Relaxed structures from a DFT study of these cases:
- butanethiol adsorbed on amorphous HfO2 with 6.7 F per nm²
- the reaction BuSH → SBu* + H* (by S-H scission; BuSH = butanethiol) on amorphous HfO2 with 6.7 F per nm²
- the reaction F* + BuSH → SBu* + HF (BuSH = butanethiol) on amorphous HfO2 with 6.7 F per nm²

They can include metastable forms and reference structures, such as a clean host or a free molecule. Learned potentials proposed many of the starting structures, and made any amorphous part.

A slab (C4F8H16Hf28O55S), relaxed in r2SCAN+rVV10 with the first 49 atoms held:
112
Lattice="11.0452 0 0 -0.3012 10.8186 0 0 0 32.5" pbc="T T F"
H 3.936 6.808 6
O 4.146 7.474 6.655
H 0.503 1.544 7.021
H 2.618 3.776 7.006
O 1.034 0.885 7.479
O 1.971 3.436 7.627
H 6.892 8.544 7.691
O 1.544 9.102 7.87
O 9.528 8.735 8.066
Hf 3.057 7.979 8.209
H 4.377 10.627 8.22
O 2.018 6.307 8.3
O 4.565 9.685 8.312
O 6.901 8.256 8.61
Hf -0.088 9.996 8.558
O 10.165 4.413 8.75
Hf 2.333 1.742 8.914
O 4.261 1.958 8.916
Hf 1.026 4.792 8.981
H 6.879 6.044 8.958
O 9.872 0.572 9.287
O 6.962 5.309 9.578
O 7.57 2.533 9.751
Hf 8.725 8.243 9.782
O 1.72 0.124 9.932
Hf 5.617 9.168 10.042
O 1.548 3.061 10.13
Hf 8.717 4.309 10.109
O 3.958 7.954 10.117
Hf 5.618 2.347 10.356
O 9.403 6.454 10.39
O 10.53 9.066 10.431
O 5.564 0.263 10.567
Hf 8.797 1.012 10.78
O 7.66 9.826 10.836
O 0.983 5.385 10.872
O 5.046 4.194 10.951
O 6.887 7.56 10.973
O 9.74 2.813 11.216
Hf 6.206 5.764 11.69
O 1.466 8.172 11.661
Hf 0.732 10.249 11.7
Hf -0.152 6.857 11.828
Hf 0.517 3.438 11.92
O 7.726 4.499 11.956
O 4.279 2.08 12.061
O 6.846 1.814 12.203
Hf 3.387 7.977 12.179
O 5.192 9.052 12.168
O 9.949 0.183 12.267
O 0.981 1.499 12.349
O 4.185 6.149 12.362
O 10.293 5.049 12.615
O 2.784 10.205 12.584
Hf 5.145 0.31 12.657
Hf 7.392 8.707 12.73
Hf 4.032 3.963 12.808
O 9.415 8.123 12.807
O 2.046 4.111 13.177
O 6.868 6.838 13.386
O 6.695 10.448 13.5
Hf 7.381 3.164 13.62
O 5.773 4.38 13.654
O 0.427 9.906 13.728
O 0.399 6.865 13.931
Hf 10.742 1.075 13.993
O -0.043 3.158 14.232
O 2.969 8.11 14.234
O 8.813 1.79 14.331
O 3.775 2.753 14.541
O 4.456 0.135 14.581
Hf 10.291 5.13 14.598
O 8.297 4.744 14.763
Hf 10.141 8.619 14.757
Hf 2.233 10.126 14.764
O 7.897 8.68 14.895
O 1.53 1.206 15.034
O 6.435 1.851 15.082
Hf 1.906 3.321 15.116
Hf 7.839 0.177 15.17
Hf 7.508 6.622 15.242
O 3.309 5.24 15.331
Hf 1.893 6.873 15.392
O 9.56 10.52 15.356
O 9.495 6.828 15.624
F 5.477 7.18 15.7
O 0.851 5.042 15.835
Hf 4.62 1.653 15.938
O 0.953 8.629 15.868
F 5.262 3.687 16.546
F 3.298 0.032 16.631
H 9.772 2.969 16.642
Hf 4.626 5.588 16.722
F 6.486 10.678 16.805
F 2.86 2.746 16.881
F 6.786 5.704 16.967
F 3.154 7.08 17.073
H 7.415 2.44 17.281
C 9.991 3.195 17.692
H 0.009 3.016 17.869
H 9.803 4.26 17.853
C 7.63 2.575 18.345
H 9.346 1.275 18.417
C 9.117 2.333 18.593
H 7.373 3.615 18.566
F 4.268 5.189 18.562
S 4.998 1.585 18.724
H 4.714 2.89 18.909
H 7.087 0.602 19.041
C 6.768 1.636 19.169
H 9.359 2.527 19.643
H 6.813 1.876 20.233

A slab (C4F8H16Hf28O55S), relaxed in r2SCAN+rVV10 with the first 49 atoms held:
112
Lattice="11.0452 0 0 -0.3012 10.8186 0 0 0 32.5" pbc="T T F"
H 3.936 6.808 6
O 4.146 7.474 6.655
H 0.503 1.544 7.021
H 2.618 3.776 7.006
O 1.034 0.885 7.479
O 1.971 3.436 7.627
H 6.892 8.544 7.691
O 1.544 9.102 7.87
O 9.528 8.735 8.066
Hf 3.057 7.979 8.209
H 4.377 10.627 8.22
O 2.018 6.307 8.3
O 4.565 9.685 8.312
O 6.901 8.256 8.61
Hf -0.088 9.996 8.558
O 10.165 4.413 8.75
Hf 2.333 1.742 8.914
O 4.261 1.958 8.916
Hf 1.026 4.792 8.981
H 6.879 6.044 8.958
O 9.872 0.572 9.287
O 6.962 5.309 9.578
O 7.57 2.533 9.751
Hf 8.725 8.243 9.782
O 1.72 0.124 9.932
Hf 5.617 9.168 10.042
O 1.548 3.061 10.13
Hf 8.717 4.309 10.109
O 3.958 7.954 10.117
Hf 5.618 2.347 10.356
O 9.403 6.454 10.39
O 10.53 9.066 10.431
O 5.564 0.263 10.567
Hf 8.797 1.012 10.78
O 7.66 9.826 10.836
O 0.983 5.385 10.872
O 5.046 4.194 10.951
O 6.887 7.56 10.973
O 9.74 2.813 11.216
Hf 6.206 5.764 11.69
O 1.466 8.172 11.661
Hf 0.732 10.249 11.7
Hf -0.152 6.857 11.828
Hf 0.517 3.438 11.92
O 7.726 4.499 11.956
O 4.279 2.08 12.061
O 6.846 1.814 12.203
Hf 3.387 7.977 12.179
O 5.192 9.052 12.168
O 9.95 0.183 12.267
O 0.981 1.498 12.349
O 4.185 6.149 12.362
O 10.293 5.049 12.614
O 2.784 10.205 12.584
Hf 5.145 0.311 12.657
Hf 7.392 8.707 12.73
Hf 4.032 3.962 12.808
O 9.415 8.123 12.807
O 2.046 4.111 13.177
O 6.869 6.838 13.386
O 6.696 10.448 13.5
Hf 7.381 3.165 13.62
O 5.774 4.381 13.654
O 0.427 9.906 13.728
O 0.399 6.864 13.931
Hf 10.743 1.075 13.993
O -0.042 3.158 14.229
O 2.969 8.109 14.234
O 8.813 1.79 14.33
O 3.775 2.753 14.541
O 4.456 0.135 14.581
Hf 10.291 5.13 14.598
O 8.298 4.744 14.764
Hf 10.141 8.62 14.758
Hf 2.233 10.126 14.763
O 7.896 8.681 14.895
O 1.53 1.206 15.034
O 6.435 1.852 15.082
Hf 1.905 3.321 15.116
Hf 7.839 0.178 15.169
Hf 7.508 6.622 15.242
O 3.308 5.239 15.332
Hf 1.892 6.873 15.393
O 9.559 10.52 15.357
O 9.495 6.829 15.624
F 5.477 7.179 15.7
O 0.85 5.041 15.835
Hf 4.62 1.652 15.939
O 0.952 8.629 15.868
F 5.262 3.687 16.547
F 3.299 0.031 16.631
H 9.752 2.957 16.611
Hf 4.627 5.588 16.723
F 6.476 10.676 16.799
F 2.862 2.744 16.881
F 6.786 5.702 16.967
F 3.154 7.08 17.074
H 7.398 2.447 17.282
C 10.019 3.099 17.665
H 0.03 2.849 17.792
H 9.898 4.159 17.903
H 9.308 1.17 18.299
C 7.648 2.539 18.343
C 9.129 2.225 18.539
H 7.442 3.582 18.603
F 4.269 5.191 18.563
S 4.999 1.589 18.727
H 4.736 2.899 18.91
H 7.072 0.572 19.03
C 6.772 1.611 19.166
H 9.404 2.347 19.592
H 6.825 1.843 20.231

A slab (C4F8H16Hf28O55S), relaxed in r2SCAN+rVV10 with the first 49 atoms held:
112
Lattice="11.0452 0 0 -0.3012 10.8186 0 0 0 32.5" pbc="T T F"
H 3.936 6.808 6
O 4.146 7.474 6.655
H 0.503 1.544 7.021
H 2.618 3.776 7.006
O 1.034 0.885 7.479
O 1.971 3.436 7.627
H 6.892 8.544 7.691
O 1.544 9.102 7.87
O 9.528 8.735 8.066
Hf 3.057 7.979 8.209
H 4.377 10.627 8.22
O 2.018 6.307 8.3
O 4.565 9.685 8.312
O 6.901 8.256 8.61
Hf -0.088 9.996 8.558
O 10.165 4.413 8.75
Hf 2.333 1.742 8.914
O 4.261 1.958 8.916
Hf 1.026 4.792 8.981
H 6.879 6.044 8.958
O 9.872 0.572 9.287
O 6.962 5.309 9.578
O 7.57 2.533 9.751
Hf 8.725 8.243 9.782
O 1.72 0.124 9.932
Hf 5.617 9.168 10.042
O 1.548 3.061 10.13
Hf 8.717 4.309 10.109
O 3.958 7.954 10.117
Hf 5.618 2.347 10.356
O 9.403 6.454 10.39
O 10.53 9.066 10.431
O 5.564 0.263 10.567
Hf 8.797 1.012 10.78
O 7.66 9.826 10.836
O 0.983 5.385 10.872
O 5.046 4.194 10.951
O 6.887 7.56 10.973
O 9.74 2.813 11.216
Hf 6.206 5.764 11.69
O 1.466 8.172 11.661
Hf 0.732 10.249 11.7
Hf -0.152 6.857 11.828
Hf 0.517 3.438 11.92
O 7.726 4.499 11.956
O 4.279 2.08 12.061
O 6.846 1.814 12.203
Hf 3.387 7.977 12.179
O 5.192 9.052 12.168
O 9.955 0.184 12.263
O 0.983 1.501 12.353
O 4.185 6.149 12.363
O 10.294 5.048 12.613
O 2.782 10.202 12.583
Hf 5.154 0.313 12.654
Hf 7.391 8.706 12.733
Hf 4.031 3.962 12.807
O 9.413 8.121 12.806
O 2.044 4.115 13.18
O 6.865 6.837 13.388
O 6.697 10.449 13.506
Hf 7.384 3.165 13.625
O 5.773 4.379 13.655
O 0.425 9.902 13.726
O 0.4 6.865 13.933
Hf 10.741 1.074 13.994
O -0.045 3.156 14.244
O 2.965 8.107 14.234
O 8.812 1.787 14.323
O 3.778 2.767 14.545
O 4.454 0.147 14.57
Hf 10.289 5.133 14.596
Hf 2.235 10.125 14.747
O 8.299 4.744 14.765
Hf 10.137 8.618 14.759
O 7.894 8.677 14.895
O 1.534 1.2 15.034
O 6.442 1.859 15.095
Hf 1.904 3.324 15.118
Hf 7.836 0.18 15.179
Hf 7.501 6.621 15.246
O 3.3 5.24 15.357
Hf 1.89 6.874 15.399
O 9.558 10.519 15.354
O 9.491 6.829 15.621
F 5.474 7.18 15.713
O 0.838 5.038 15.845
Hf 4.625 1.657 15.935
O 0.95 8.631 15.873
F 3.318 0.003 16.621
F 5.242 3.673 16.606
Hf 4.622 5.586 16.746
F 6.466 10.651 16.796
F 2.84 2.725 16.877
F 6.776 5.689 16.961
F 3.163 7.116 17.066
H 2.517 0.923 18.637
S 5.302 1.594 18.626
F 4.207 5.224 18.574
H 4.277 10.175 18.612
H 2.049 9.27 18.848
H -0.033 10.638 18.92
H 4.464 2.568 19.03
C 4.403 0.16 19.328
C 2.914 0.409 19.513
C 1.849 9.921 19.706
C 0.349 10.157 19.824
H -0.192 9.219 19.96
H 4.591 10.719 20.267
H 2.759 1.07 20.373
H 2.218 9.397 20.595
H 0.114 10.805 20.673

A slab (C4F8H16Hf28O55S), relaxed in r2SCAN+rVV10 with the first 49 atoms held:
112
Lattice="11.0452 0 0 -0.3012 10.8186 0 0 0 32.5" pbc="T T F"
H 3.936 6.808 6
O 4.146 7.474 6.655
H 0.503 1.544 7.021
H 2.618 3.776 7.006
O 1.034 0.885 7.479
O 1.971 3.436 7.627
H 6.892 8.544 7.691
O 1.544 9.102 7.87
O 9.528 8.735 8.066
Hf 3.057 7.979 8.209
H 4.377 10.627 8.22
O 2.018 6.307 8.3
O 4.565 9.685 8.312
O 6.901 8.256 8.61
Hf -0.088 9.996 8.558
O 10.165 4.413 8.75
Hf 2.333 1.742 8.914
O 4.261 1.958 8.916
Hf 1.026 4.792 8.981
H 6.879 6.044 8.958
O 9.872 0.572 9.287
O 6.962 5.309 9.578
O 7.57 2.533 9.751
Hf 8.725 8.243 9.782
O 1.72 0.124 9.932
Hf 5.617 9.168 10.042
O 1.548 3.061 10.13
Hf 8.717 4.309 10.109
O 3.958 7.954 10.117
Hf 5.618 2.347 10.356
O 9.403 6.454 10.39
O 10.53 9.066 10.431
O 5.564 0.263 10.567
Hf 8.797 1.012 10.78
O 7.66 9.826 10.836
O 0.983 5.385 10.872
O 5.046 4.194 10.951
O 6.887 7.56 10.973
O 9.74 2.813 11.216
Hf 6.206 5.764 11.69
O 1.466 8.172 11.661
Hf 0.732 10.249 11.7
Hf -0.152 6.857 11.828
Hf 0.517 3.438 11.92
O 7.726 4.499 11.956
O 4.279 2.08 12.061
O 6.846 1.814 12.203
Hf 3.387 7.977 12.179
O 5.192 9.052 12.168
O 9.967 0.175 12.244
O 0.99 1.494 12.352
O 4.178 6.146 12.358
O 10.299 5.044 12.617
O 2.768 10.188 12.588
Hf 5.174 0.325 12.655
Hf 4.036 3.96 12.813
O 9.4 8.118 12.825
Hf 7.382 8.713 12.761
O 2.053 4.1 13.187
O 6.848 6.845 13.391
Hf 7.387 3.192 13.595
O 6.7 10.458 13.571
O 5.772 4.408 13.653
O 0.411 9.887 13.733
O 0.397 6.848 13.941
Hf 10.736 1.054 13.972
O -0.035 3.136 14.222
O 2.975 8.085 14.239
O 8.801 1.774 14.264
O 4.43 0.133 14.545
O 3.797 2.731 14.544
Hf 10.296 5.11 14.607
O 8.303 4.744 14.728
Hf 10.115 8.6 14.774
Hf 2.223 10.103 14.751
O 7.871 8.639 14.938
O 1.518 1.172 15.045
O 6.413 1.939 14.987
Hf 1.917 3.294 15.121
Hf 7.792 0.3 15.235
Hf 7.49 6.594 15.243
O 9.508 10.513 15.333
O 3.32 5.161 15.381
Hf 1.905 6.849 15.402
O 9.488 6.801 15.636
O 0.859 5.012 15.846
F 5.476 7.109 15.783
Hf 4.635 1.6 15.92
O 0.953 8.602 15.872
F 3.345 0.015 16.644
F 6.324 0.183 16.705
F 5.216 3.505 16.814
Hf 4.636 5.485 16.783
H 10.311 1.612 16.914
F 2.865 2.635 16.875
F 6.782 5.541 16.92
S 9.212 2.367 17.109
F 3.166 7.035 17.066
H 10.919 4.272 18.43
F 4.237 5.274 18.63
H 0.631 2.71 18.669
C 9.539 2.689 18.877
C 10.888 3.37 19.05
H 8.719 3.336 19.197
H 9.474 1.755 19.436
H 1.54 5.334 20.04
H 2.305 3.767 20.25
C 0.149 3.731 20.499
C 1.507 4.411 20.624
H 10.408 4.389 20.883
H 0.125 2.826 21.115
H 1.734 4.663 21.661

A slab (C4F8H16Hf28O55S), relaxed in r2SCAN+rVV10 with the first 49 atoms held:
112
Lattice="11.0452 0 0 -0.3012 10.8186 0 0 0 32.5" pbc="T T F"
H 3.936 6.808 6
O 4.146 7.474 6.655
H 0.503 1.544 7.021
H 2.618 3.776 7.006
O 1.034 0.885 7.479
O 1.971 3.436 7.627
H 6.892 8.544 7.691
O 1.544 9.102 7.87
O 9.528 8.735 8.066
Hf 3.057 7.979 8.209
H 4.377 10.627 8.22
O 2.018 6.307 8.3
O 4.565 9.685 8.312
O 6.901 8.256 8.61
Hf -0.088 9.996 8.558
O 10.165 4.413 8.75
Hf 2.333 1.742 8.914
O 4.261 1.958 8.916
Hf 1.026 4.792 8.981
H 6.879 6.044 8.958
O 9.872 0.572 9.287
O 6.962 5.309 9.578
O 7.57 2.533 9.751
Hf 8.725 8.243 9.782
O 1.72 0.124 9.932
Hf 5.617 9.168 10.042
O 1.548 3.061 10.13
Hf 8.717 4.309 10.109
O 3.958 7.954 10.117
Hf 5.618 2.347 10.356
O 9.403 6.454 10.39
O 10.53 9.066 10.431
O 5.564 0.263 10.567
Hf 8.797 1.012 10.78
O 7.66 9.826 10.836
O 0.983 5.385 10.872
O 5.046 4.194 10.951
O 6.887 7.56 10.973
O 9.74 2.813 11.216
Hf 6.206 5.764 11.69
O 1.466 8.172 11.661
Hf 0.732 10.249 11.7
Hf -0.152 6.857 11.828
Hf 0.517 3.438 11.92
O 7.726 4.499 11.956
O 4.279 2.08 12.061
O 6.846 1.814 12.203
Hf 3.387 7.977 12.179
O 5.192 9.052 12.168
O 9.958 0.184 12.258
O 0.989 1.503 12.339
O 4.186 6.147 12.361
O 10.29 5.05 12.608
O 2.792 10.204 12.585
Hf 5.145 0.304 12.662
Hf 7.384 8.713 12.737
Hf 4.026 3.965 12.797
O 9.411 8.12 12.801
O 2.043 4.13 13.177
O 6.853 6.841 13.394
O 6.675 10.44 13.525
Hf 7.373 3.163 13.629
O 5.765 4.369 13.662
O 0.432 9.899 13.715
O 0.399 6.866 13.931
Hf 10.753 1.081 13.98
O -0.044 3.164 14.232
O 2.97 8.103 14.233
O 8.819 1.801 14.316
O 3.773 2.784 14.537
O 4.453 0.14 14.599
Hf 10.284 5.138 14.589
Hf 10.139 8.611 14.749
O 8.294 4.743 14.755
Hf 2.221 10.121 14.752
O 7.904 8.677 14.892
O 1.538 1.215 15.003
Hf 1.896 3.339 15.116
Hf 7.885 0.195 15.18
O 6.438 1.825 15.166
Hf 7.499 6.621 15.245
O 9.59 10.523 15.319
O 3.303 5.238 15.391
Hf 1.896 6.873 15.402
O 9.488 6.825 15.621
O 0.832 5.044 15.84
F 5.487 7.19 15.756
Hf 4.572 1.675 15.939
O 0.952 8.629 15.863
F 3.222 0.036 16.617
F 5.202 3.64 16.697
Hf 4.624 5.585 16.786
F 2.813 2.723 16.87
F 6.777 5.64 16.943
F 7.022 10.672 17.013
F 3.165 7.136 17.063
H 4.895 9.795 17.66
H 5.902 7.786 18.437
H 6.43 1.276 18.511
S 5.094 1.18 18.626
F 4.196 5.296 18.615
C 4.713 10.166 18.666
H 3.674 9.95 18.917
H 6.694 9.895 19.444
C 5.648 8.014 19.483
H 4.631 7.645 19.642
C 5.682 9.532 19.644
H 7.644 7.6 20.224
H 6.555 6.208 20.261
C 6.614 7.287 20.406
H 5.43 9.811 20.671
H 6.384 7.496 21.453

A slab (C4F8H16Hf28O55S), relaxed in r2SCAN+rVV10 with the first 49 atoms held:
112
Lattice="11.0452 0 0 -0.3012 10.8186 0 0 0 32.5" pbc="T T F"
H 3.936 6.808 6
O 4.146 7.474 6.655
H 0.503 1.544 7.021
H 2.618 3.776 7.006
O 1.034 0.885 7.479
O 1.971 3.436 7.627
H 6.892 8.544 7.691
O 1.544 9.102 7.87
O 9.528 8.735 8.066
Hf 3.057 7.979 8.209
H 4.377 10.627 8.22
O 2.018 6.307 8.3
O 4.565 9.685 8.312
O 6.901 8.256 8.61
Hf -0.088 9.996 8.558
O 10.165 4.413 8.75
Hf 2.333 1.742 8.914
O 4.261 1.958 8.916
Hf 1.026 4.792 8.981
H 6.879 6.044 8.958
O 9.872 0.572 9.287
O 6.962 5.309 9.578
O 7.57 2.533 9.751
Hf 8.725 8.243 9.782
O 1.72 0.124 9.932
Hf 5.617 9.168 10.042
O 1.548 3.061 10.13
Hf 8.717 4.309 10.109
O 3.958 7.954 10.117
Hf 5.618 2.347 10.356
O 9.403 6.454 10.39
O 10.53 9.066 10.431
O 5.564 0.263 10.567
Hf 8.797 1.012 10.78
O 7.66 9.826 10.836
O 0.983 5.385 10.872
O 5.046 4.194 10.951
O 6.887 7.56 10.973
O 9.74 2.813 11.216
Hf 6.206 5.764 11.69
O 1.466 8.172 11.661
Hf 0.732 10.249 11.7
Hf -0.152 6.857 11.828
Hf 0.517 3.438 11.92
O 7.726 4.499 11.956
O 4.279 2.08 12.061
O 6.846 1.814 12.203
Hf 3.387 7.977 12.179
O 5.192 9.052 12.168
O 9.951 0.184 12.266
O 0.981 1.5 12.35
O 4.187 6.149 12.363
O 10.293 5.049 12.614
O 2.784 10.205 12.584
Hf 5.143 0.309 12.658
Hf 7.39 8.708 12.731
Hf 4.032 3.963 12.808
O 9.414 8.122 12.803
O 2.046 4.115 13.174
O 6.865 6.837 13.388
O 6.692 10.447 13.504
Hf 7.382 3.161 13.621
O 5.773 4.377 13.66
O 0.428 9.904 13.725
O 0.398 6.868 13.93
Hf 10.741 1.076 13.992
O -0.042 3.159 14.238
O 2.973 8.109 14.232
O 8.813 1.793 14.33
O 3.773 2.76 14.541
O 4.451 0.135 14.584
Hf 10.292 5.132 14.597
O 8.3 4.742 14.763
Hf 10.14 8.617 14.754
Hf 2.228 10.128 14.764
O 7.901 8.677 14.889
O 1.532 1.203 15.03
O 6.434 1.847 15.097
Hf 1.904 3.326 15.115
Hf 7.845 0.174 15.175
Hf 7.507 6.62 15.242
O 3.313 5.238 15.335
O 9.564 10.518 15.35
Hf 1.896 6.875 15.39
O 9.495 6.827 15.625
F 5.487 7.183 15.724
O 0.855 5.049 15.832
Hf 4.612 1.654 15.936
O 0.956 8.632 15.866
F 3.292 0.045 16.643
F 5.233 3.664 16.603
H 9.696 3.289 16.749
Hf 4.625 5.587 16.731
F 6.541 10.628 16.816
F 2.836 2.745 16.881
F 6.783 5.662 16.951
F 3.153 7.085 17.067
H 7.469 2.509 17.27
C 10.017 3.158 17.79
H 10.435 2.149 17.869
H 10.813 3.873 17.997
C 7.702 2.37 18.331
H 8.053 1.34 18.456
H 8.443 4.367 18.628
F 4.268 5.245 18.579
S 5.144 1.368 18.665
C 8.815 3.34 18.709
H 4.078 2.101 19.037
H 6.025 3.582 18.973
C 6.436 2.588 19.138
H 9.112 3.19 19.752
H 6.616 2.449 20.205

A slab (F8H6Hf28O55), relaxed in r2SCAN+rVV10 with the first 49 atoms held:
97
Lattice="11.0452 0 0 -0.3012 10.8186 0 0 0 32.5" pbc="T T F"
H 3.936 6.808 6
O 4.146 7.474 6.655
H 0.503 1.544 7.021
H 2.618 3.776 7.006
O 1.034 0.885 7.479
O 1.971 3.436 7.627
H 6.892 8.544 7.691
O 1.544 9.102 7.87
O 9.528 8.735 8.066
Hf 3.057 7.979 8.209
H 4.377 10.627 8.22
O 2.018 6.307 8.3
O 4.565 9.685 8.312
O 6.901 8.256 8.61
Hf -0.088 9.996 8.558
O 10.165 4.413 8.75
Hf 2.333 1.742 8.914
O 4.261 1.958 8.916
Hf 1.026 4.792 8.981
H 6.879 6.044 8.958
O 9.872 0.572 9.287
O 6.962 5.309 9.578
O 7.57 2.533 9.751
Hf 8.725 8.243 9.782
O 1.72 0.124 9.932
Hf 5.617 9.168 10.042
O 1.548 3.061 10.13
Hf 8.717 4.309 10.109
O 3.958 7.954 10.117
Hf 5.618 2.347 10.356
O 9.403 6.454 10.39
O 10.53 9.066 10.431
O 5.564 0.263 10.567
Hf 8.797 1.012 10.78
O 7.66 9.826 10.836
O 0.983 5.385 10.872
O 5.046 4.194 10.951
O 6.887 7.56 10.973
O 9.74 2.813 11.216
Hf 6.206 5.764 11.69
O 1.466 8.172 11.661
Hf 0.732 10.249 11.7
Hf -0.152 6.857 11.828
Hf 0.517 3.438 11.92
O 7.726 4.499 11.956
O 4.279 2.08 12.061
O 6.846 1.814 12.203
Hf 3.387 7.977 12.179
O 5.192 9.052 12.168
O 9.924 0.166 12.283
O 0.941 1.457 12.332
O 4.17 6.124 12.309
Hf 5.173 0.313 12.609
O 10.311 5.024 12.586
O 2.779 10.177 12.573
Hf 4.018 4.059 12.749
O 9.399 8.106 12.773
Hf 7.368 8.675 12.781
O 2.116 3.679 13.169
O 6.795 6.831 13.452
O 6.658 10.461 13.516
Hf 7.396 3.111 13.64
O 5.712 4.23 13.693
O 0.421 9.902 13.73
O 0.394 6.872 13.89
Hf 10.773 1.064 14
O 3.003 8.112 14.232
O 8.824 1.699 14.272
O -0.062 3.14 14.287
O 4.388 0.192 14.516
Hf 10.23 5.142 14.564
Hf 10.072 8.571 14.736
Hf 2.183 10.066 14.749
O 8.307 4.597 14.791
O 3.14 5.127 14.836
O 7.917 8.794 14.842
O 1.629 1.228 15.073
O 6.51 1.804 15.104
Hf 7.92 0.098 15.164
Hf 1.862 3.366 15.209
Hf 7.322 6.36 15.408
Hf 1.893 6.827 15.356
O 9.63 10.52 15.401
O 9.379 6.787 15.468
O 4.036 2.887 15.691
F 5.216 6.598 15.698
O 0.756 5.087 15.783
O 0.976 8.598 15.834
Hf 4.907 1.188 16.061
F 6.369 4.628 16.378
Hf 4.336 4.864 16.524
F 3.118 10.632 16.696
F 6.239 10.76 16.759
F 3.039 6.486 17.05
F 2.431 3.865 17.135
F 7.311 7.119 17.168
F 4.639 4.44 18.367

A slab (C4F7H15Hf28O55S), relaxed in r2SCAN+rVV10 with the first 49 atoms held:
110
Lattice="11.0452 0 0 -0.3012 10.8186 0 0 0 32.5" pbc="T T F"
H 3.936 6.808 6
O 4.146 7.474 6.655
H 0.503 1.544 7.021
H 2.618 3.776 7.006
O 1.034 0.885 7.479
O 1.971 3.436 7.627
H 6.892 8.544 7.691
O 1.544 9.102 7.87
O 9.528 8.735 8.066
Hf 3.057 7.979 8.209
H 4.377 10.627 8.22
O 2.018 6.307 8.3
O 4.565 9.685 8.312
O 6.901 8.256 8.61
Hf -0.088 9.996 8.558
O 10.165 4.413 8.75
Hf 2.333 1.742 8.914
O 4.261 1.958 8.916
Hf 1.026 4.792 8.981
H 6.879 6.044 8.958
O 9.872 0.572 9.287
O 6.962 5.309 9.578
O 7.57 2.533 9.751
Hf 8.725 8.243 9.782
O 1.72 0.124 9.932
Hf 5.617 9.168 10.042
O 1.548 3.061 10.13
Hf 8.717 4.309 10.109
O 3.958 7.954 10.117
Hf 5.618 2.347 10.356
O 9.403 6.454 10.39
O 10.53 9.066 10.431
O 5.564 0.263 10.567
Hf 8.797 1.012 10.78
O 7.66 9.826 10.836
O 0.983 5.385 10.872
O 5.046 4.194 10.951
O 6.887 7.56 10.973
O 9.74 2.813 11.216
Hf 6.206 5.764 11.69
O 1.466 8.172 11.661
Hf 0.732 10.249 11.7
Hf -0.152 6.857 11.828
Hf 0.517 3.438 11.92
O 7.726 4.499 11.956
O 4.279 2.08 12.061
O 6.846 1.814 12.203
Hf 3.387 7.977 12.179
O 5.192 9.052 12.168
O 9.911 0.157 12.292
O 0.936 1.448 12.331
O 4.202 6.124 12.309
Hf 5.169 0.308 12.626
O 10.314 5.036 12.6
O 2.775 10.18 12.559
Hf 4.045 4.015 12.802
O 9.433 8.105 12.795
Hf 7.392 8.676 12.756
O 2.115 3.699 13.105
O 6.857 6.832 13.408
O 6.695 10.457 13.501
Hf 7.428 3.138 13.641
O 0.437 9.899 13.741
O 5.722 4.282 13.861
O 0.446 6.854 13.904
Hf 10.756 1.05 13.991
O -0.066 3.138 14.229
O 3.019 8.112 14.233
O 8.821 1.719 14.302
O 4.446 0.069 14.525
Hf 10.274 5.142 14.581
O 3.186 5.178 14.656
Hf 10.125 8.577 14.747
Hf 2.233 10.06 14.745
O 8.334 4.667 14.752
O 7.919 8.733 14.846
O 1.589 1.225 15.067
O 6.515 1.842 15.092
O 3.966 2.829 15.072
Hf 1.87 3.3 15.1
Hf 7.89 0.101 15.162
Hf 7.423 6.542 15.386
Hf 1.949 6.809 15.364
O 9.604 10.503 15.391
F 5.279 6.608 15.48
O 9.488 6.805 15.545
O 0.847 5.035 15.776
O 1.027 8.572 15.852
Hf 4.872 1.303 16.037
Hf 4.528 4.738 16.062
F 6.54 4.889 16.478
F 3.056 10.739 16.664
F 6.181 10.746 16.683
F 2.738 3.772 16.948
F 3.276 6.266 16.936
F 7.28 7.329 17.145
H 7.403 2.846 17.344
H 9.499 3.508 17.295
H 9.453 5.2 17.819
S 5.097 2.93 18.039
C 9.721 4.185 18.129
C 6.913 2.792 18.316
H 10.799 4.165 18.291
H 7.083 1.801 18.746
H 7.158 4.856 18.868
C 7.439 3.871 19.25
C 8.961 3.795 19.393
H 9.251 2.786 19.706
H 6.966 3.757 20.228
H 9.264 4.464 20.203
